Relaxed point defects in LaPr3Ga4O12 (Pm)

Each is one defect in a periodic cell, named by the atoms that it adds and removes. Nearby atoms may have rearranged, and its site needn't be the most stable one. Unless it was free, the lattice is the bulk crystal's, which may come from another functional.

La in place of one O atom (Ga16La5O47Pr12, charge +4, atomic moments summing to 0.7 μB), loosely relaxed in r2SCAN:
80
Lattice="-10.9791 0 0.0022 -5.4865 7.7648 -5.5011 -5.4865 -7.7648 -5.5011" pbc="T T T"
O -20.505 -1.672 -9.654
O -15.007 -1.694 -9.687
O -14.914 1.681 -9.6
O -9.557 1.633 -9.514
O -11.631 -0.221 -8.56
Ga -16.536 -1.922 -8.501
O -16.826 -0.013 -8.466
Ga -11.055 -2.02 -8.417
Ga -16.429 1.888 -8.401
Pr -8.265 -0.075 -8.25
Ga -11.128 1.445 -8.267
Pr -13.948 -0.134 -8.241
O -18.117 -2.208 -7.301
O -12.602 -5.41 -7.155
O -12.601 -2.36 -7.154
O -12.392 2.375 -7.237
O -17.911 2.085 -7.118
O -15.351 -1.747 -6.882
O -9.836 -1.669 -6.883
O -9.803 1.515 -6.906
O -15.184 1.637 -6.932
Pr -16.764 -3.885 -6.314
Pr -11.041 -3.885 -5.892
O -13.413 -0.052 -5.762
O -8.64 3.879 -5.782
Ga -8.274 -5.813 -5.658
Ga -8.274 -1.957 -5.657
O -7.877 -0.049 -5.715
Ga -13.74 1.91 -5.693
Ga -8.272 1.919 -5.681
Pr -16.485 3.88 -5.71
O -14.103 3.879 -5.655
Pr -11.04 3.881 -5.669
Ga -13.741 5.849 -5.692
Ga -8.272 5.839 -5.681
Ga -13.801 -5.769 -5.632
O -8.622 -3.885 -5.59
Ga -13.801 -2 -5.633
La -16.487 0.052 -5.58
La -11.009 -7.671 -5.478
La -11.008 -0.1 -5.477
O -14.318 -3.885 -5.317
O -12.276 2.173 -4.482
O -12.278 5.587 -4.48
O -12.2 -5.527 -4.43
O -6.632 -5.397 -4.404
O -6.633 -2.374 -4.402
O -12.201 -2.242 -4.429
O -6.798 2.327 -4.442
O -6.799 5.432 -4.441
O -15.017 1.666 -4.153
O -9.519 1.688 -4.184
O -9.429 -1.686 -4.098
O -4.073 -1.636 -4.015
La -4.99 -3.885 -3.576
Pr -13.783 3.88 -3.193
Pr -8.247 3.879 -3.168
O -6.146 0.215 -3.059
O -10.677 3.879 -3.096
Pr -8.377 -3.885 -3.043
O -11.34 0.008 -2.964
Ga -11.049 1.917 -3
Pr -13.174 -3.885 -2.894
Ga -10.943 -1.893 -2.9
Ga -5.568 2.014 -2.916
O -5.131 3.879 -2.885
O -10.751 -3.885 -2.757
Ga -5.642 -1.45 -2.767
Pr -8.462 0.128 -2.738
Pr -2.779 0.068 -2.749
O -12.631 2.203 -1.801
O -6.906 -2.377 -1.735
O -12.423 -2.092 -1.616
O -9.697 -1.642 -1.43
O -4.315 -1.521 -1.408
O -9.866 1.742 -1.38
O -4.351 1.663 -1.381
O -7.928 0.047 -0.259
O -2.391 0.043 -0.215
La -11.001 -0.056 -0.079

Pr in place of one O atom (Ga16La4O47Pr13, charge +1), loosely relaxed in r2SCAN:
80
Lattice="-10.9791 0 0.0022 -5.4865 7.7648 -5.5011 -5.4865 -7.7648 -5.5011" pbc="T T T"
O -20.517 -1.661 -9.663
O -15.001 -1.697 -9.667
O -20.454 1.419 -9.646
O -14.958 1.668 -9.629
O -11.631 -0.212 -8.554
Ga -11.062 -2.016 -8.433
Ga -16.51 -1.934 -8.424
O -16.8 0.002 -8.433
Ga -11.025 1.456 -8.366
Ga -16.456 1.931 -8.424
Pr -19.212 -0.096 -8.259
Pr -13.937 -0.066 -8.26
O -18.078 -2.211 -7.252
O -12.603 -2.364 -7.174
O -12.422 2.337 -7.163
O -17.933 2.137 -7.146
O -15.32 -1.699 -6.886
O -9.825 -1.642 -6.911
O -9.74 1.477 -6.927
O -15.217 1.7 -6.925
Pr -16.681 -3.883 -6.049
Pr -11.074 -3.883 -5.873
O -13.36 -0.01 -5.852
Pr -16.462 3.882 -5.794
O -8.759 3.881 -5.82
Ga -8.271 -5.815 -5.659
O -8.703 -3.882 -5.699
Ga -8.271 -1.95 -5.659
O -7.875 -0.021 -5.702
Ga -13.736 1.924 -5.692
Ga -8.288 1.946 -5.705
Ga -13.736 5.839 -5.692
Ga -8.288 5.817 -5.706
Ga -13.814 -5.784 -5.628
Ga -13.814 -1.981 -5.629
La -16.483 0.065 -5.588
La -11 -7.714 -5.492
La -11.001 -0.053 -5.49
O -14.085 3.882 -5.529
Pr -11.195 3.882 -5.514
O -14.306 -3.882 -5.296
O -12.197 -5.559 -4.466
O -6.742 -5.445 -4.48
O -6.742 -2.32 -4.479
O -12.199 -2.206 -4.464
O -6.796 2.363 -4.475
O -6.798 5.4 -4.473
O -12.305 2.102 -4.379
O -12.308 5.661 -4.378
O -15.029 1.66 -4.161
O -9.513 1.695 -4.164
O -9.473 -1.669 -4.128
O -14.971 -1.415 -4.148
Pr -8.252 3.881 -3.182
Pr -8.306 -3.883 -3.113
Pr -5.292 -3.884 -3.07
Pr -13.781 3.882 -3.074
Pr -13.312 -3.884 -3
O -6.144 0.211 -3.05
O -10.644 3.882 -2.985
Ga -10.97 -1.932 -2.922
Ga -5.538 -1.458 -2.868
O -11.313 -0.003 -2.929
Ga -11.023 1.933 -2.923
Ga -5.575 2.014 -2.932
O -5.132 3.882 -2.857
O -10.729 -3.883 -2.846
Pr -13.726 0.096 -2.758
Pr -8.45 0.064 -2.757
O -12.593 2.211 -1.752
O -6.933 -2.338 -1.661
O -7.119 2.363 -1.673
O -12.445 -2.141 -1.644
O -9.729 -1.702 -1.424
O -4.252 -1.48 -1.429
O -4.339 1.642 -1.409
O -9.836 1.698 -1.383
O -7.875 0.009 -0.349
O -2.389 0.02 -0.203
La -10.999 -0.066 -0.087

Pr in place of one O atom (Ga16La4O47Pr13, charge +3, atomic moments summing to 1.6 μB), loosely relaxed in r2SCAN:
80
Lattice="-10.9791 0 0.0022 -5.4865 7.7648 -5.5011 -5.4865 -7.7648 -5.5011" pbc="T T T"
O -14.74 1.402 -9.759
O -15.031 -1.584 -9.678
O -20.311 1.776 -9.469
Ga -16.069 1.998 -8.772
O -11.275 -0.022 -8.507
Ga -11.038 -1.964 -8.395
Ga -16.528 -1.879 -8.437
Pr -8.446 -0.246 -8.37
O -17 0.133 -8.435
Ga -10.982 1.929 -8.418
Pr -13.669 -0.109 -8.278
O -12.579 2.152 -7.275
O -18.056 -2.231 -7.208
O -12.52 -2.225 -7.184
Pr -17.932 2.149 -7.129
O -17.958 5.098 -7.121
O -15.256 -1.67 -6.969
O -9.818 -1.702 -6.864
O -15.373 1.683 -6.913
O -9.817 1.68 -6.802
Pr -16.596 -3.877 -5.919
Pr -11.023 -3.854 -5.891
O -7.876 0.108 -5.882
O -13.439 -0.015 -5.77
Pr -11.17 3.868 -5.843
Ga -8.218 -5.833 -5.738
O -14.189 -3.846 -5.694
Ga -13.76 -1.927 -5.72
Ga -8.281 -1.913 -5.656
Ga -13.774 1.917 -5.725
Ga -8.264 5.727 -5.702
Ga -13.72 5.841 -5.667
Ga -13.743 -5.794 -5.605
O -8.646 -3.902 -5.553
O -13.922 3.874 -5.622
La -16.427 -0.069 -5.511
Pr -16.26 4.096 -5.511
La -11.053 -0.078 -5.447
O -8.824 3.821 -5.441
Ga -8.627 1.895 -5.285
O -6.777 2.282 -4.572
O -6.651 -5.571 -4.531
O -12.238 -2.232 -4.456
O -6.732 -2.187 -4.488
O -12.219 2.133 -4.463
O -12.182 -5.373 -4.375
O -12.266 5.577 -4.416
O -6.847 5.557 -4.36
O -14.994 -1.636 -4.174
O -14.991 1.716 -4.164
O -15.054 5.932 -4.203
O -9.459 -1.588 -4.11
O -9.58 1.446 -3.875
Pr -13.988 -3.63 -3.294
Pr -8.061 -3.837 -3.129
Pr -13.676 3.852 -3.106
O -5.919 0.027 -2.968
Pr -8.323 3.942 -2.98
O -10.429 -3.912 -2.877
O -5.316 -3.858 -2.852
Ga -11.014 -2.037 -2.88
Ga -5.56 -1.893 -2.934
Ga -11.083 1.891 -2.851
Ga -5.569 1.953 -2.942
O -10.698 3.866 -2.872
O -5.141 3.873 -2.894
O -11.496 -0.102 -2.839
Pr -2.864 0.065 -2.791
Pr -8.309 -0.049 -2.595
O -7.03 -2.132 -1.682
O -12.583 2.244 -1.735
O -7.09 2.25 -1.712
O -4.234 -1.72 -1.491
O -9.779 -1.668 -1.352
O -4.326 1.661 -1.393
O -9.844 1.672 -1.273
O -2.36 -0.095 -0.408
La -5.461 -0.08 -0.098
La -11.034 0.027 -0.057
O -7.915 0.025 -0.121

Pr in place of one O atom (Ga16La4O47Pr13, charge +5), loosely relaxed in r2SCAN:
80
Lattice="-10.9791 0 0.0022 -5.4865 7.7648 -5.5011 -5.4865 -7.7648 -5.5011" pbc="T T T"
O -20.588 -1.675 -9.701
O -14.868 1.666 -9.6
O -9.498 1.656 -9.492
O -11.676 -0.237 -8.624
Ga -16.563 -1.925 -8.46
O -16.786 -0.02 -8.451
Ga -11.1 -2.024 -8.443
Ga -16.379 1.88 -8.408
Pr -13.972 -0.201 -8.276
Pr -8.27 -0.104 -8.289
Ga -11.148 1.419 -8.305
O -18.098 -2.214 -7.218
O -12.316 2.384 -7.161
O -12.322 5.387 -7.159
O -12.62 -5.401 -7.141
O -12.617 -2.364 -7.14
O -17.848 2.078 -7.1
O -9.797 1.402 -6.969
O -15.135 1.625 -6.965
O -15.338 -1.803 -6.884
O -9.848 -1.701 -6.912
O -8.859 3.881 -6.274
Pr -16.731 -3.884 -6.189
Pr -11.009 -3.882 -5.917
O -13.412 -0.055 -5.763
Ga -8.323 1.946 -5.762
Ga -8.323 5.816 -5.764
Ga -8.303 -5.822 -5.667
Ga -8.303 -1.944 -5.666
O -7.89 -0.044 -5.713
Ga -13.753 1.901 -5.69
Pr -16.457 3.882 -5.673
Ga -13.753 5.863 -5.689
Ga -13.802 -5.774 -5.592
O -8.575 -3.883 -5.567
Ga -13.802 -1.991 -5.593
La -16.509 0.067 -5.622
O -14.066 3.882 -5.632
La -11.013 -7.671 -5.484
La -11.014 -0.096 -5.485
Pr -11.156 3.883 -5.503
O -14.351 -3.882 -5.189
O -12.132 -5.545 -4.456
O -12.135 -2.221 -4.454
O -6.929 2.407 -4.458
O -6.93 5.359 -4.457
O -12.375 2.141 -4.379
O -12.377 5.623 -4.377
O -6.525 -5.319 -4.29
O -6.529 -2.449 -4.287
O -15.1 1.673 -4.2
O -9.586 1.803 -4.243
O -9.589 5.96 -4.246
O -9.383 -1.668 -4.098
O -4.017 -1.652 -3.996
Pr -4.867 -3.881 -3.334
O -6.192 0.237 -3.124
Pr -13.831 3.882 -3.13
Pr -8.28 3.883 -3.094
Pr -13.007 -3.885 -2.951
Pr -8.304 -3.885 -3.015
Ga -11.076 1.923 -2.96
O -10.788 3.881 -3.029
Ga -10.894 -1.882 -2.906
O -11.301 0.018 -2.949
Ga -5.614 2.023 -2.943
O -5.175 3.881 -2.924
O -10.673 -3.883 -2.762
Ga -5.665 -1.419 -2.804
Pr -2.785 0.102 -2.789
Pr -8.487 0.2 -2.773
O -12.613 2.213 -1.718
O -12.361 -2.081 -1.598
O -9.651 -1.627 -1.462
O -4.311 -1.409 -1.472
O -4.364 1.699 -1.411
O -9.854 1.802 -1.38
O -7.926 0.055 -0.259
O -2.405 0.042 -0.213
La -11.022 -0.066 -0.121

Pr in place of one O atom (Ga16La4O47Pr13, charge -1), loosely relaxed in r2SCAN:
80
Lattice="-10.9791 0 0.0022 -5.4865 7.7648 -5.5011 -5.4865 -7.7648 -5.5011" pbc="T T T"
La -16.46 0.067 -10.868
O -20.619 -1.593 -9.785
O -9.682 1.611 -9.68
O -15.01 -1.577 -9.563
O -18.139 1.657 -9.609
O -14.925 1.655 -9.542
O -11.587 0.039 -8.573
Ga -11.112 -1.782 -8.521
Ga -16.501 -2.002 -8.378
Pr -19.294 -0.115 -8.419
Ga -11.145 1.918 -8.417
O -16.837 -0.165 -8.261
Pr -13.935 0 -8.112
O -15.807 3.975 -7.873
O -12.643 -2.177 -7.304
Pr -17.175 1.887 -7.336
O -12.727 2.254 -7.257
O -17.99 -2.398 -7.177
O -9.836 -1.626 -7.009
O -15.26 -1.831 -6.766
O -10.232 1.664 -6.757
O -15.152 1.337 -6.589
Pr -11.043 -3.639 -6.355
Pr -16.494 -3.947 -5.865
O -7.854 -0.069 -5.945
Ga -8.546 2.093 -5.894
Pr -11.252 3.892 -5.869
Ga -13.76 -5.86 -5.659
Ga -8.341 -5.793 -5.666
O -8.679 -3.845 -5.713
Ga -8.238 -1.941 -5.725
Ga -8.367 5.834 -5.651
Ga -13.759 5.872 -5.715
Ga -13.697 -1.99 -5.618
O -13.277 -0.099 -5.58
Ga -13.715 1.878 -5.574
Pr -16.326 4.188 -5.552
O -14.06 -3.944 -5.547
O -13.997 3.902 -5.467
O -8.953 4.005 -5.462
La -5.463 -0.242 -5.379
La -10.953 -0.068 -5.429
O -6.546 2.291 -4.617
O -6.795 -5.457 -4.511
O -12.13 -2.289 -4.452
O -6.677 -2.279 -4.472
O -12.174 2.206 -4.449
O -6.879 5.541 -4.435
O -12.316 5.635 -4.4
O -9.411 -1.65 -4.129
O -9.404 1.626 -4.13
Ga -10.973 -4.811 -4.04
O -14.888 -1.764 -4.002
O -14.809 1.624 -3.963
Pr -8.146 -3.855 -3.195
Pr -8.304 3.855 -3.181
Pr -13.832 -3.847 -3.132
Pr -13.637 3.801 -3.053
O -5.038 3.929 -3.109
O -5.929 -0.018 -2.993
Ga -10.98 1.907 -2.95
Ga -5.499 1.923 -3.011
Ga -10.979 -1.992 -2.869
Ga -5.533 -1.958 -2.853
O -11.397 -0.025 -2.936
O -10.658 3.849 -2.881
O -5.232 -3.898 -2.8
Pr -8.298 0.014 -2.756
Pr -2.804 -0.036 -2.691
O -7.045 2.294 -1.791
O -12.585 -2.297 -1.68
O -7.109 -2.248 -1.736
O -12.502 2.168 -1.686
O -9.802 -1.479 -1.377
O -9.762 1.699 -1.419
O -4.359 1.698 -1.372
O -4.394 -1.59 -1.336
O -7.863 -0.004 -0.38
O -2.488 0.01 -0.266
La -0.11 0.117 -0.093

Pr in place of one O atom (Ga16La4O47Pr13, charge -3), loosely relaxed in r2SCAN:
80
Lattice="-10.9791 0 0.0022 -5.4865 7.7648 -5.5011 -5.4865 -7.7648 -5.5011" pbc="T T T"
O -20.65 -1.505 -9.768
O -15.24 -1.435 -9.808
O -15.193 1.59 -9.817
O -20.594 1.654 -9.739
Ga -16.627 2.211 -8.588
Ga -16.52 -2.001 -8.474
Ga -11.01 -1.867 -8.378
Pr -13.9 0.037 -8.411
O -11.525 0.005 -8.4
Ga -11.042 1.924 -8.366
Pr -8.246 0.024 -8.237
O -10.499 3.829 -8.198
O -16.861 -0.167 -8.073
O -14.905 -1.882 -7.229
O -14.851 1.897 -7.221
O -12.462 5.516 -7.072
O -17.882 -2.513 -7.034
O -12.31 -2.328 -7.049
O -9.641 -1.601 -7.003
O -9.887 1.45 -6.952
O -12.374 2.34 -7.014
Pr -16.896 1.629 -6.056
Ga -8.489 2.26 -5.899
Pr -11.036 -3.923 -5.827
O -13.472 -0.055 -5.761
Ga -13.798 -5.836 -5.741
Ga -8.34 -5.829 -5.671
Pr -16.542 -4.247 -5.714
O -14.16 -3.927 -5.695
O -8.696 -3.918 -5.652
Ga -13.654 -2.03 -5.695
Ga -8.301 -2.024 -5.65
O -7.706 -0.187 -5.661
Ga -13.766 1.936 -5.674
Pr -11.233 3.94 -5.67
Ga -13.799 5.894 -5.668
Ga -8.391 5.895 -5.652
La -16.45 -1.076 -5.64
La -11.047 -0.038 -5.626
Pr -16.521 4.427 -5.577
O -14.113 3.96 -5.539
O -8.952 4.079 -5.435
O -12.315 -5.551 -4.615
O -12.253 -2.26 -4.434
O -12.35 2.208 -4.376
O -6.804 -2.504 -4.258
O -9.525 -1.492 -4.255
O -9.571 1.624 -4.299
O -12.442 5.628 -4.292
O -6.98 -5.579 -4.231
O -14.989 1.657 -4.183
O -6.868 2.542 -4.188
O -7.058 5.652 -4.206
O -14.869 -1.835 -4.062
O -10.51 -3.726 -3.323
O -5.914 -0.049 -3.053
Pr -13.603 -3.894 -2.981
Ga -10.99 -1.897 -2.998
O -11.453 0.002 -3.035
Pr -8.263 0.082 -2.983
Ga -11.022 1.909 -3.01
Ga -5.521 1.976 -2.974
Pr -13.704 3.836 -2.991
O -10.705 3.849 -3.049
Pr -8.255 -3.926 -2.903
Pr -8.299 3.919 -2.941
O -5.037 3.965 -2.89
Ga -5.504 -2.044 -2.826
Pr -2.858 -0.009 -2.836
O -12.541 -2.122 -1.666
O -12.52 2.157 -1.66
O -6.984 2.216 -1.679
O -9.725 1.664 -1.574
O -9.711 -1.647 -1.546
O -4.278 -1.503 -1.467
O -4.265 1.663 -1.516
O -7.946 0.014 -0.322
O -2.445 0.038 -0.229
La -5.579 0.073 -0.166
La -11.04 0.048 -0.125

Pr in place of one O atom (Ga16La4O47Pr13, charge +2, atomic moments summing to 0.7 μB), loosely relaxed in r2SCAN:
80
Lattice="-10.9791 0 0.0022 -5.4865 7.7648 -5.5011 -5.4865 -7.7648 -5.5011" pbc="T T T"
O -20.52 -1.657 -9.665
O -15.014 -1.711 -9.678
O -20.452 1.45 -9.631
O -14.945 1.67 -9.62
O -11.632 -0.213 -8.556
Ga -11.062 -2.015 -8.434
Ga -16.518 -1.928 -8.426
O -16.809 -0.004 -8.443
Ga -11.031 1.448 -8.373
Ga -16.456 1.913 -8.424
Pr -13.937 -0.085 -8.26
Pr -8.244 -0.1 -8.257
O -12.604 -2.358 -7.173
O -18.071 -2.232 -7.244
O -17.931 2.141 -7.153
O -12.41 2.357 -7.168
O -12.408 5.407 -7.167
O -15.322 -1.712 -6.887
O -9.823 -1.646 -6.913
O -9.751 1.497 -6.932
O -15.206 1.7 -6.937
Pr -16.66 -3.883 -6.067
Pr -11.067 -3.882 -5.894
O -13.357 -0.002 -5.843
Pr -16.476 3.882 -5.778
O -8.747 3.881 -5.83
Ga -8.268 -5.807 -5.657
O -8.706 -3.883 -5.66
Ga -8.268 -1.958 -5.656
O -7.874 -0.028 -5.706
Ga -13.737 1.932 -5.692
Ga -8.286 1.939 -5.711
Ga -13.737 5.832 -5.691
Ga -8.286 5.823 -5.711
Ga -13.809 -5.791 -5.63
Ga -13.809 -1.974 -5.63
La -16.479 0.066 -5.591
La -10.993 -7.707 -5.503
La -10.992 -0.059 -5.501
O -14.107 3.882 -5.543
Pr -11.148 3.883 -5.486
O -14.302 -3.882 -5.304
O -12.192 -5.559 -4.468
O -6.725 -5.43 -4.466
O -6.725 -2.336 -4.464
O -12.194 -2.206 -4.466
O -6.807 2.356 -4.473
O -6.809 5.406 -4.472
O -12.31 2.137 -4.383
O -12.312 5.626 -4.381
O -15.032 1.656 -4.164
O -9.526 1.71 -4.174
O -9.46 -1.671 -4.119
O -14.968 -1.446 -4.133
Pr -8.237 3.882 -3.167
Pr -8.356 -3.882 -3.077
O -6.145 0.211 -3.052
Pr -13.806 3.882 -3.073
Pr -13.276 -3.884 -3.023
Pr -5.313 -3.884 -3.031
O -10.664 3.882 -2.98
Ga -10.97 -1.915 -2.923
Ga -5.544 -1.451 -2.874
O -11.322 0.003 -2.94
Ga -11.032 1.927 -2.924
Ga -5.575 2.013 -2.933
O -5.146 3.882 -2.874
O -10.741 -3.883 -2.849
Pr -8.45 0.083 -2.757
Pr -2.757 0.099 -2.756
O -12.443 -2.145 -1.651
O -12.586 2.232 -1.744
O -7.119 2.357 -1.672
O -9.718 -1.702 -1.436
O -4.262 -1.5 -1.434
O -4.338 1.645 -1.411
O -9.837 1.712 -1.384
O -7.872 0.001 -0.34
O -2.387 0.027 -0.206
La -10.992 -0.068 -0.09

Pr in place of one O atom (Ga16La4O47Pr13, charge +4, atomic moments summing to 0.8 μB), loosely relaxed in r2SCAN:
80
Lattice="-10.9791 0 0.0022 -5.4865 7.7648 -5.5011 -5.4865 -7.7648 -5.5011" pbc="T T T"
O -15.051 -1.771 -9.724
O -20.558 -1.68 -9.684
O -14.902 1.651 -9.614
O -9.541 1.605 -9.502
O -11.684 -0.266 -8.612
Ga -16.55 -1.928 -8.452
Ga -11.083 -2.035 -8.43
O -16.79 -0.015 -8.442
Ga -16.404 1.905 -8.413
Pr -13.977 -0.171 -8.256
Pr -8.257 -0.102 -8.269
Ga -11.117 1.374 -8.321
O -18.091 -2.224 -7.239
O -12.3 2.374 -7.207
O -12.619 -5.392 -7.14
O -12.617 -2.374 -7.139
O -17.87 2.102 -7.12
O -9.788 1.407 -6.956
O -15.145 1.656 -6.957
O -15.337 -1.768 -6.876
O -9.832 -1.696 -6.905
Pr -16.688 -3.883 -6.174
O -8.828 3.881 -6.151
Pr -11.01 -3.883 -5.891
O -13.411 -0.047 -5.77
O -7.881 -0.03 -5.722
Ga -13.744 1.905 -5.687
Ga -8.308 1.95 -5.747
Pr -16.457 3.882 -5.733
Ga -8.308 5.812 -5.748
Ga -13.745 5.859 -5.686
Ga -13.821 -5.761 -5.592
Ga -8.257 -5.82 -5.641
O -8.596 -3.883 -5.569
Ga -13.821 -2.004 -5.592
Ga -8.257 -1.946 -5.641
La -16.505 0.075 -5.615
O -14.047 3.882 -5.635
La -11.003 -7.664 -5.484
La -11.003 -0.103 -5.484
Pr -11.135 3.882 -5.506
O -14.371 -3.882 -5.203
O -12.168 -5.55 -4.452
O -12.17 -2.216 -4.451
O -6.88 2.405 -4.47
O -6.881 5.36 -4.469
O -6.596 -5.427 -4.379
O -6.599 -2.34 -4.378
O -12.343 2.142 -4.398
O -12.344 5.621 -4.397
O -15.071 1.679 -4.183
O -9.563 1.77 -4.221
O -9.418 -1.652 -4.113
O -4.06 -1.602 -4.005
Pr -5.094 -3.882 -3.213
O -6.199 0.265 -3.11
Pr -13.805 3.882 -3.113
Pr -8.259 3.882 -3.125
Pr -13.142 -3.884 -2.986
Pr -8.307 -3.883 -3.033
Ga -11.064 1.927 -2.95
O -10.729 3.882 -3.025
Ga -10.918 -1.907 -2.912
O -11.304 0.014 -2.94
Ga -5.597 2.034 -2.93
O -5.154 3.882 -2.898
O -10.681 -3.883 -2.811
Ga -5.631 -1.375 -2.821
Pr -2.771 0.1 -2.769
Pr -8.491 0.169 -2.753
O -6.814 -2.372 -1.705
O -12.606 2.223 -1.739
O -12.382 -2.106 -1.618
O -9.658 -1.658 -1.456
O -4.3 -1.411 -1.457
O -4.347 1.695 -1.404
O -9.853 1.766 -1.372
O -7.925 0.046 -0.267
O -2.395 0.028 -0.222
La -11.019 -0.075 -0.115

Pr in place of one O atom (Ga16La4O47Pr13, charge -2, atomic moments summing to 0.6 μB), loosely relaxed in r2SCAN:
80
Lattice="-10.9791 0 0.0022 -5.4865 7.7648 -5.5011 -5.4865 -7.7648 -5.5011" pbc="T T T"
O -20.633 -1.535 -9.753
O -15.24 -1.44 -9.809
O -15.193 1.594 -9.816
O -20.591 1.656 -9.735
Ga -16.607 2.22 -8.569
Ga -16.523 -2.002 -8.477
Ga -11.012 -1.88 -8.376
Pr -13.885 0.027 -8.419
O -11.505 0.002 -8.411
Ga -11.037 1.924 -8.365
Pr -8.264 0.009 -8.25
O -10.513 3.838 -8.219
O -16.888 -0.168 -8.077
O -14.906 -1.872 -7.226
O -14.829 1.868 -7.228
O -12.312 -2.333 -7.051
O -12.471 5.518 -7.076
O -17.885 -2.526 -7.034
O -9.634 -1.597 -7.011
O -9.84 1.455 -6.977
O -12.347 2.333 -7.003
Pr -16.875 1.568 -6.042
Ga -8.463 2.263 -5.886
Pr -11.034 -3.927 -5.821
O -13.452 -0.05 -5.751
Ga -13.801 -5.834 -5.741
Ga -8.342 -5.831 -5.674
Pr -16.56 -4.235 -5.725
O -14.174 -3.916 -5.658
Ga -13.643 -2.01 -5.706
O -7.704 -0.191 -5.679
Ga -13.755 1.937 -5.677
Pr -11.217 3.948 -5.668
Ga -13.795 5.888 -5.674
Ga -8.396 5.898 -5.664
O -8.702 -3.918 -5.627
Ga -8.308 -2.026 -5.65
La -16.452 -1.102 -5.636
La -11.032 -0.018 -5.628
O -14.128 3.957 -5.564
Pr -16.531 4.447 -5.623
O -8.929 4.074 -5.446
O -12.334 -5.539 -4.578
O -12.249 -2.272 -4.44
O -12.349 2.223 -4.374
O -6.806 -2.502 -4.26
O -9.53 -1.485 -4.254
O -9.564 1.628 -4.291
O -12.443 5.612 -4.292
O -6.96 -5.587 -4.25
O -14.998 1.671 -4.192
O -6.847 2.552 -4.2
O -7.052 5.655 -4.214
O -14.861 -1.825 -4.054
O -10.51 -3.718 -3.258
Pr -13.654 -3.875 -3.072
O -5.922 -0.042 -3.064
Ga -10.997 -1.886 -3.002
O -11.468 0.005 -3.021
Pr -8.267 0.077 -2.972
Ga -11.025 1.913 -3.004
Ga -5.527 1.983 -2.967
Pr -13.717 3.841 -3.008
O -10.689 3.849 -3.039
Pr -8.292 3.926 -2.954
Pr -8.246 -3.939 -2.9
O -5.044 3.961 -2.869
Ga -5.515 -2.028 -2.82
Pr -2.867 0.012 -2.837
O -12.566 -2.175 -1.691
O -12.526 2.171 -1.659
O -7.001 2.217 -1.675
O -9.728 -1.617 -1.533
O -4.289 -1.495 -1.463
O -9.752 1.659 -1.543
O -4.274 1.661 -1.512
O -7.952 0.015 -0.295
O -2.434 0.033 -0.243
La -5.583 0.075 -0.152
La -11.031 0.029 -0.107

Ga in place of one O atom (Ga17La4O47Pr12, charge +1), loosely relaxed in r2SCAN:
80
Lattice="-10.9791 0 0.0022 -5.4865 7.7648 -5.5011 -5.4865 -7.7648 -5.5011" pbc="T T T"
O -20.58 -1.727 -9.752
O -15.003 -1.464 -9.615
O -14.943 1.713 -9.625
O -20.378 1.674 -9.486
O -11.426 -0.014 -8.567
Ga -16.479 -1.946 -8.459
Pr -19.261 -0.206 -8.456
O -16.906 -0.015 -8.535
Ga -11.045 -1.932 -8.434
Ga -16.433 1.975 -8.372
Ga -11.075 1.951 -8.44
Pr -13.788 0.039 -8.254
O -12.721 2.293 -7.363
O -17.98 -2.334 -7.245
O -12.456 -2.276 -7.156
O -18.062 5.404 -7.133
O -9.72 -1.632 -6.969
O -15.199 -1.735 -6.927
O -15.178 1.513 -6.869
O -10.36 1.68 -6.697
Ga -7.049 1.837 -6.56
O -7.636 -0.003 -6.016
Pr -16.537 -3.902 -5.916
Pr -11.006 -3.934 -5.911
Pr -11.392 3.956 -5.939
Ga -13.752 -5.816 -5.655
Ga -8.264 -5.812 -5.687
O -8.634 -3.866 -5.669
Ga -13.697 -1.994 -5.676
Ga -8.187 -1.91 -5.745
O -13.364 -0.062 -5.712
Ga -13.733 1.904 -5.693
Ga -8.975 2.292 -5.678
Pr -16.354 4.097 -5.703
Ga -13.777 5.871 -5.713
O -14.148 -3.906 -5.64
O -14.032 3.9 -5.594
Ga -8.356 5.827 -5.641
La -10.95 -7.705 -5.488
La -11.02 -0.158 -5.467
La -16.267 -0.146 -5.48
O -9.122 4.085 -5.304
O -6.557 2.308 -4.658
O -12.197 -5.458 -4.474
O -6.693 -5.51 -4.533
O -6.665 -2.245 -4.517
O -12.225 2.225 -4.474
O -12.172 -2.334 -4.445
O -6.851 5.476 -4.409
O -12.333 5.595 -4.417
O -9.392 -1.601 -4.174
O -14.874 -1.728 -4.089
O -14.869 1.638 -4.091
O -9.474 1.563 -4.044
Pr -13.736 -3.856 -3.181
Pr -8.226 -3.831 -3.229
O -5.894 0.01 -3.055
Pr -13.703 3.822 -3.079
Ga -5.499 1.944 -3.008
Pr -8.262 3.919 -3.024
Ga -11.009 -1.975 -2.899
Ga -5.508 -1.939 -2.928
O -11.446 -0.055 -2.945
Ga -11.026 1.923 -2.941
O -5.113 3.884 -2.906
O -5.141 -3.866 -2.831
O -10.529 -3.846 -2.766
O -10.633 3.864 -2.843
Pr -8.268 0.012 -2.72
Pr -2.827 0.003 -2.71
O -7.115 -2.159 -1.776
O -7.064 2.215 -1.795
O -12.539 2.198 -1.726
O -9.794 -1.578 -1.406
O -4.34 -1.567 -1.406
O -4.312 1.69 -1.396
O -9.806 1.645 -1.349
O -2.421 0.008 -0.26
O -7.9 0.027 -0.174
La -0.063 0.056 -0.055
